Relaxed surfaces of PtBeBr6 (Ibam)

Miller indices refer to the conventional cell with roughly a = 12.4 Å, b = 6.2 Å, c = 13.0 Å. A slab's termination, or an adsorbate's site, needn't be the most stable one. Unless it was free, the lattice is the bulk crystal's, which may come from another functional.

A (100) slab (4 Be, 24 Br and 4 Pt atoms), relaxed in r2SCAN:
32
Lattice="6.3696 0 0 0 12.9066 0 0 0 24.3361" pbc="T T F"
Br 1.701 0 7.121
Br 4.669 6.453 7.121
Br 5.15 1.826 7.783
Br 1.219 4.627 7.783
Br 1.219 8.28 7.783
Br 5.15 11.08 7.783
Pt 0.002 0 8.944
Be 0 3.227 8.937
Pt 6.367 6.453 8.944
Be 0 9.68 8.937
Br 1.22 1.833 10.1
Br 5.15 4.62 10.1
Br 5.15 8.287 10.1
Br 1.22 11.073 10.1
Br 4.675 0 10.772
Br 1.694 6.453 10.772
Br 1.491 0 13.564
Br 4.879 6.453 13.564
Br 4.405 1.833 14.236
Br 1.965 4.62 14.236
Br 1.965 8.287 14.236
Br 4.405 11.073 14.236
Pt 3.187 0 15.392
Be 3.185 3.227 15.399
Pt 3.182 6.453 15.392
Be 3.185 9.68 15.399
Br 1.965 1.826 16.553
Br 4.404 4.627 16.553
Br 4.404 8.28 16.553
Br 1.965 11.08 16.553
Br 4.885 0 17.215
Br 1.484 6.453 17.215

A (210) slab (10 Be, 60 Br and 10 Pt atoms), relaxed in r2SCAN:
80
Lattice="12.9066 0 0 0 18.1375 0 0 0 28.2701" pbc="T T F"
Br 6.453 4.704 7.092
Br 1.833 4.763 7.856
Br 11.073 4.763 7.856
Br 0 11.134 9.321
Pt 0 4.811 9.535
Be 3.226 4.825 9.544
Be 9.681 4.825 9.544
Br 4.617 6.513 9.484
Br 8.29 6.513 9.484
Br 0 7.304 9.467
Br 0 2.314 9.586
Pt 6.453 4.838 9.575
Br 4.631 3.152 9.662
Br 8.276 3.152 9.662
Br 4.622 11.335 10.088
Br 8.284 11.335 10.088
Br 1.823 4.86 11.221
Br 11.083 4.86 11.221
Br 6.453 0.123 11.646
Br 1.823 13.151 11.575
Br 11.084 13.151 11.575
Br 6.453 13.978 11.561
Pt 0 11.474 11.785
Be 3.224 11.482 11.77
Pt 6.453 11.49 11.764
Be 9.683 11.482 11.77
Br 6.453 9.002 11.964
Br 1.835 9.81 11.994
Br 11.072 9.81 11.994
Br 6.453 4.986 12.067
Br 1.83 0.256 12.454
Br 11.077 0.256 12.454
Br 4.626 11.641 13.438
Br 8.281 11.641 13.438
Br 0 6.818 14.012
Pt 0 0.243 14.135
Be 3.233 0.243 14.135
Pt 6.453 0.243 14.135
Be 9.674 0.243 14.135
Br 4.626 1.927 14.076
Br 8.281 1.927 14.076
Br 0 15.882 14.099
Br 0 2.741 14.171
Br 4.626 16.696 14.194
Br 8.281 16.696 14.194
Br 0 11.805 14.258
Br 4.626 6.981 14.832
Br 8.281 6.981 14.832
Br 1.83 0.229 15.816
Br 11.077 0.229 15.816
Br 6.453 13.637 16.203
Br 1.835 8.813 16.276
Br 11.072 8.813 16.276
Br 6.453 9.621 16.306
Pt 0 7.149 16.485
Be 3.224 7.141 16.5
Pt 6.453 7.132 16.506
Be 9.683 7.141 16.5
Br 6.453 0.362 16.624
Br 6.453 4.645 16.709
Br 1.823 5.472 16.695
Br 11.084 5.472 16.695
Br 1.823 13.763 17.049
Br 11.083 13.763 17.049
Br 4.622 7.288 18.182
Br 8.284 7.288 18.182
Br 4.631 15.471 18.608
Br 8.276 15.471 18.608
Pt 0 13.812 18.735
Be 3.226 13.798 18.726
Pt 6.453 13.785 18.695
Be 9.681 13.798 18.726
Br 0 16.309 18.684
Br 0 11.319 18.803
Br 4.617 12.11 18.786
Br 8.29 12.11 18.786
Br 0 7.489 18.949
Br 1.833 13.86 20.414
Br 11.073 13.86 20.414
Br 6.453 13.919 21.178

A (310) slab (6 Be, 36 Br and 6 Pt atoms), relaxed in r2SCAN:
48
Lattice="12.9066 0 0 6.4533 11.5307 0 0 0 26.2813" pbc="T T F"
Br 12.907 8.989 7.087
Br 8.284 9.108 7.854
Br 17.529 9.108 7.854
Br 12.907 0.344 9.027
Br 11.085 11.069 9.256
Br 14.728 11.069 9.256
Pt 6.453 9.423 9.507
Be 9.68 9.411 9.513
Pt 12.907 9.403 9.539
Be 16.134 9.411 9.513
Br 11.071 7.749 9.817
Br 14.742 7.749 9.817
Br 6.453 6.975 9.98
Br 6.453 3.109 10.658
Br 8.282 9.738 11.159
Br 17.532 9.738 11.159
Br 1.828 3.087 11.475
Br 11.079 3.087 11.475
Br 12.907 9.804 12.003
Br 12.907 5.796 12.764
Br 4.623 5.003 12.977
Br 8.283 5.003 12.977
Be 3.231 3.328 13.141
Pt 6.453 3.328 13.141
Be 9.676 3.328 13.141
Pt 12.907 3.328 13.141
Br 4.623 1.652 13.304
Br 8.283 1.652 13.304
Br 12.907 0.859 13.517
Br 6.453 8.382 14.278
Br 11.079 3.569 14.807
Br 14.734 3.569 14.807
Br 11.078 8.448 15.122
Br 14.735 8.448 15.122
Br 6.453 3.547 15.623
Br 12.907 11.212 16.301
Br 8.289 10.437 16.464
Br 17.525 10.437 16.464
Pt 6.453 8.783 16.743
Be 9.68 8.775 16.769
Pt 12.907 8.763 16.774
Be 16.133 8.775 16.769
Br 4.632 7.117 17.025
Br 8.275 7.117 17.025
Br 12.907 6.311 17.254
Br 11.076 9.078 18.427
Br 14.737 9.078 18.427
Br 6.453 9.197 19.195
